Relaxed crystal structures

NiRhBi (Pnma), relaxed in r2SCAN:
{"group": "Pnma", "cell": {"a": 5.441, "b": 3.982, "c": 9.133}, "sites": [["Rh", "4c", -0.0198, 0.25, 0.7179], ["Ni", "4c", 0.227, 0.25, 0.1392], ["Bi", "4c", 0.7541, 0.25, 0.0624]]}

NbFeBi (F-43m), relaxed in r2SCAN:
{"group": "F-43m", "cell": {"a": 6.047}, "sites": [["Nb", "4a", 0, 0, 0], ["Fe", "4c", 0.25, 0.25, 0.25], ["Bi", "4b", 0.5, 0.5, 0.5]]}
